Relaxed structures: Os(0001) on CaMoO4(001) (scheelite structure)

The metal film is strained to fit the substrate, and the learned potential PET-MAD placed it. DFT then relaxed the substrate's upper half and the film's two nearest planes, with the rest of the film rigid.

The interface (16 Ca, 16 Mo, 64 O and 68 Os atoms), relaxed in r2SCAN+rVV10:
164
Lattice="5.202 5.202 0 -10.404 10.404 0 0 0 29.9561" pbc="T T F"
O -0.864 1.443 5.5
O 0.867 3.76 5.501
O -6.066 6.645 5.5
O -0.864 6.645 5.5
O -4.335 8.961 5.501
O 0.867 8.961 5.501
O -6.066 11.847 5.5
O -4.335 14.164 5.501
Mo 0.002 2.601 6.484
Ca -2.599 5.202 6.517
Ca 2.603 5.202 6.517
Mo -5.2 7.803 6.484
Mo 0.002 7.803 6.484
Ca -7.802 10.404 6.517
Ca -2.6 10.404 6.517
Mo -5.2 13.005 6.484
O 1.293 1.712 7.385
O -1.29 3.489 7.385
O -3.909 6.915 7.385
O 1.293 6.915 7.385
O -6.492 8.691 7.385
O -1.29 8.691 7.385
O -3.909 12.117 7.385
O -6.492 13.893 7.385
O -3.95 4.361 8.304
O 1.252 4.361 8.304
O -1.25 6.042 8.303
O 3.952 6.042 8.303
O -9.152 9.563 8.304
O -3.95 9.563 8.304
O -6.452 11.244 8.303
O -1.25 11.244 8.303
Ca -2.6 2.601 9.239
Ca 2.602 2.601 9.239
Ca -7.802 7.803 9.239
Ca -2.6 7.803 9.239
Mo 0.001 0 9.254
Mo -5.201 5.202 9.254
Mo 0.001 5.202 9.254
Mo -5.201 10.403 9.254
O 0.794 1.262 10.218
O -0.794 3.94 10.218
O -4.408 6.464 10.218
O 0.794 6.464 10.218
O -5.996 9.142 10.218
O -0.794 9.142 10.218
O -4.408 11.666 10.218
O -5.996 14.344 10.218
O -3.419 3.917 11.123
O 1.782 3.908 11.135
O -1.776 6.497 11.119
O 3.389 6.49 11.144
O -8.605 9.121 11.123
O -3.385 9.124 11.149
O -7.002 11.692 11.121
O -1.782 11.703 11.133
Mo -2.598 5.209 12.024
Mo -7.804 10.408 12.049
Ca -0.025 2.58 12.145
Mo 2.578 5.198 12.061
Ca -5.175 7.837 12.141
Mo -2.577 10.419 12.066
Ca -5.204 13.008 12.13
Ca 0.008 7.816 12.173
O -1.367 4.415 13.013
O 3.835 4.406 13.022
O -3.824 6.012 13.012
O 1.31 5.961 13.036
O -6.533 9.636 13.012
O -1.302 9.668 13.043
O -9.072 11.186 13.013
O -3.832 11.219 13.025
O -6.522 12.235 14.104
O -3.89 13.781 14.095
O -1.353 1.775 14.181
O 1.231 3.311 14.161
O -6.437 7.117 14.156
O -1.211 7.129 14.212
O 1.251 8.531 14.233
O -3.837 8.658 14.155
Ca -0.124 5.123 14.836
Ca -5.199 10.436 14.837
Ca -5.199 15.591 14.832
Ca -5.054 5.329 14.857
Mo 2.489 7.623 15.147
Mo -7.78 7.857 15.066
Mo -2.458 8.039 15.114
Mo -7.83 12.97 15.071
O 3.418 4.019 15.776
O 1.647 6.104 15.814
O -6.998 9.338 15.812
O -1.655 9.566 15.803
O -8.636 11.501 15.829
O -3.415 11.617 15.796
O -1.823 3.881 15.945
O -3.305 6.578 15.911
Os -2.781 7.466 17.741
Os -2.373 2.966 17.77
Os 3.124 3.545 17.756
Os 1.535 5.693 17.848
Os -3.091 12.07 17.782
Os 0.327 3.23 17.932
Os 4.313 5.99 17.943
Os -5.504 7.173 17.935
Os 0.011 7.814 17.917
Os -7.005 9.342 17.863
Os -4.333 9.606 17.944
Os -1.533 9.909 17.851
Os -8.593 11.468 17.877
Os -5.79 11.769 17.933
Os -4.619 14.226 17.931
Os -4.015 5.042 17.968
Os -1.233 5.351 17.957
Os -1.009 2.313 20.011
Os 1.754 2.623 19.992
Os 0.229 4.758 19.995
Os 2.97 5.062 19.991
Os -4.073 6.6 20.036
Os -1.31 6.917 19.978
Os 1.462 7.21 19.982
Os -8.348 8.429 19.995
Os -5.586 8.735 20.003
Os -2.838 9.036 20.005
Os -0.085 9.337 19.982
Os -9.878 10.569 20.003
Os -7.124 10.882 19.992
Os -4.369 11.19 20.009
Os -1.623 11.489 19.974
Os -5.898 13.329 19.999
Os -2.533 4.458 20.051
Os -2.444 2.909 22.154
Os 0.31 3.215 22.154
Os 3.064 3.521 22.154
Os -3.974 5.051 22.154
Os -1.22 5.357 22.154
Os 1.534 5.663 22.154
Os 4.288 5.969 22.154
Os -5.504 7.193 22.154
Os -2.75 7.499 22.154
Os 0.004 7.805 22.154
Os -7.034 9.335 22.154
Os -4.28 9.641 22.154
Os -1.526 9.947 22.154
Os -8.564 11.477 22.154
Os -5.81 11.783 22.154
Os -3.056 12.089 22.154
Os -4.586 14.231 22.154
Os -1.016 2.297 24.309
Os 1.738 2.603 24.309
Os -2.546 4.439 24.309
Os 0.208 4.745 24.309
Os 2.962 5.051 24.309
Os -4.076 6.581 24.309
Os -1.322 6.887 24.309
Os 1.432 7.193 24.309
Os -8.36 8.417 24.309
Os -5.606 8.723 24.309
Os -2.852 9.029 24.309
Os -0.098 9.335 24.309
Os -9.89 10.559 24.309
Os -7.136 10.865 24.309
Os -4.382 11.171 24.309
Os -1.628 11.477 24.309
Os -5.912 13.313 24.309

The substrate's slab alone (16 Ca, 16 Mo and 64 O atoms), relaxed in r2SCAN+rVV10:
96
Lattice="5.202 5.202 0 -10.404 10.404 0 0 0 29.9561" pbc="T T F"
O -0.864 1.443 5.5
O 0.867 3.76 5.501
O -6.066 6.645 5.5
O -0.864 6.645 5.5
O -4.335 8.961 5.501
O 0.867 8.961 5.501
O -6.066 11.847 5.5
O -4.335 14.164 5.501
Mo 0.002 2.601 6.484
Ca -2.599 5.202 6.517
Ca 2.603 5.202 6.517
Mo -5.2 7.803 6.484
Mo 0.002 7.803 6.484
Ca -7.802 10.404 6.517
Ca -2.6 10.404 6.517
Mo -5.2 13.005 6.484
O 1.293 1.712 7.385
O -1.29 3.489 7.385
O -3.909 6.915 7.385
O 1.293 6.915 7.385
O -6.492 8.691 7.385
O -1.29 8.691 7.385
O -3.909 12.117 7.385
O -6.492 13.893 7.385
O -3.95 4.361 8.304
O 1.252 4.361 8.304
O -1.25 6.042 8.303
O 3.952 6.042 8.303
O -9.152 9.563 8.304
O -3.95 9.563 8.304
O -6.452 11.244 8.303
O -1.25 11.244 8.303
Ca -2.6 2.601 9.239
Ca 2.602 2.601 9.239
Ca -7.802 7.803 9.239
Ca -2.6 7.803 9.239
Mo 0.001 0 9.254
Mo -5.201 5.202 9.254
Mo 0.001 5.202 9.254
Mo -5.201 10.403 9.254
O 0.794 1.262 10.218
O -0.794 3.94 10.218
O -4.408 6.464 10.218
O 0.794 6.464 10.218
O -5.996 9.142 10.218
O -0.794 9.142 10.218
O -4.408 11.666 10.218
O -5.996 14.344 10.218
O -3.403 3.962 11.125
O 1.799 3.962 11.125
O -1.8 6.443 11.126
O 3.402 6.443 11.126
O -8.605 9.164 11.125
O -3.403 9.164 11.125
O -7.002 11.645 11.126
O -1.8 11.645 11.126
Ca 0.001 2.601 12.098
Mo -2.601 5.202 12.104
Mo 2.602 5.202 12.104
Ca -5.201 7.803 12.098
Ca 0.001 7.803 12.098
Mo -7.803 10.403 12.104
Mo -2.6 10.403 12.104
Ca -5.201 13.005 12.098
O -1.348 4.347 13.044
O 3.854 4.347 13.044
O -3.853 6.056 13.045
O 1.349 6.056 13.045
O -6.55 9.549 13.044
O -1.348 9.549 13.044
O -9.055 11.258 13.045
O -3.853 11.258 13.045
O -1.313 1.703 13.953
O 1.315 3.499 13.951
O -6.515 6.905 13.953
O -1.313 6.905 13.953
O -3.887 8.7 13.951
O 1.315 8.7 13.951
O -6.515 12.107 13.953
O -3.887 13.902 13.951
Ca 0.001 0 14.825
Ca -5.201 5.202 14.825
Ca 0.001 5.202 14.825
Ca -5.201 10.404 14.825
Mo -2.6 2.601 14.852
Mo 2.602 2.601 14.852
Mo -7.802 7.803 14.852
Mo -2.6 7.803 14.852
O -1.73 3.753 15.838
O 3.472 3.753 15.838
O -3.471 6.653 15.838
O 1.731 6.653 15.838
O -6.932 8.955 15.838
O -1.73 8.955 15.838
O -8.673 11.855 15.838
O -3.471 11.855 15.838

The strained film alone (68 Os atoms), relaxed in r2SCAN+rVV10:
68
Lattice="5.202 5.202 0 -10.404 10.404 0 0 0 29.9561" pbc="T T F"
Os -2.621 2.741 18.169
Os 0.133 3.047 18.169
Os 2.887 3.353 18.169
Os -4.151 4.883 18.169
Os -1.397 5.189 18.169
Os 1.357 5.495 18.169
Os 4.111 5.801 18.169
Os -5.681 7.025 18.169
Os -2.927 7.331 18.169
Os -0.173 7.637 18.169
Os -7.211 9.167 18.169
Os -4.457 9.473 18.169
Os -1.703 9.779 18.169
Os -8.741 11.309 18.169
Os -5.987 11.615 18.169
Os -3.233 11.921 18.169
Os -4.763 14.063 18.169
Os -1.179 2.143 20.267
Os 1.575 2.449 20.267
Os -2.709 4.285 20.267
Os 0.045 4.591 20.267
Os 2.799 4.897 20.267
Os -4.239 6.427 20.267
Os -1.485 6.733 20.267
Os 1.269 7.039 20.267
Os -5.769 8.569 20.267
Os -3.015 8.875 20.267
Os -0.261 9.181 20.267
Os -10.053 10.405 20.267
Os -7.299 10.711 20.267
Os -4.545 11.017 20.267
Os -1.791 11.323 20.267
Os -6.075 13.159 20.267
Os -3.321 13.465 20.267
Os -2.619 2.743 22.427
Os 0.136 3.049 22.427
Os 2.89 3.355 22.427
Os -4.149 4.885 22.427
Os -1.394 5.191 22.427
Os 1.359 5.496 22.427
Os 4.114 5.803 22.427
Os -5.679 7.027 22.427
Os -2.924 7.333 22.427
Os -0.17 7.639 22.427
Os -7.209 9.169 22.427
Os -4.454 9.475 22.427
Os -1.7 9.781 22.427
Os -8.739 11.311 22.427
Os -5.984 11.617 22.427
Os -3.231 11.923 22.427
Os -4.761 14.065 22.427
Os -1.19 2.131 24.583
Os 1.564 2.437 24.583
Os -2.72 4.273 24.583
Os 0.034 4.579 24.583
Os 2.787 4.885 24.583
Os -4.25 6.415 24.583
Os -1.496 6.721 24.583
Os 1.257 7.027 24.583
Os -5.78 8.557 24.583
Os -3.026 8.863 24.583
Os -0.273 9.169 24.583
Os -10.064 10.393 24.583
Os -7.311 10.699 24.583
Os -4.556 11.005 24.583
Os -1.803 11.311 24.583
Os -6.087 13.147 24.583
Os -3.333 13.453 24.583
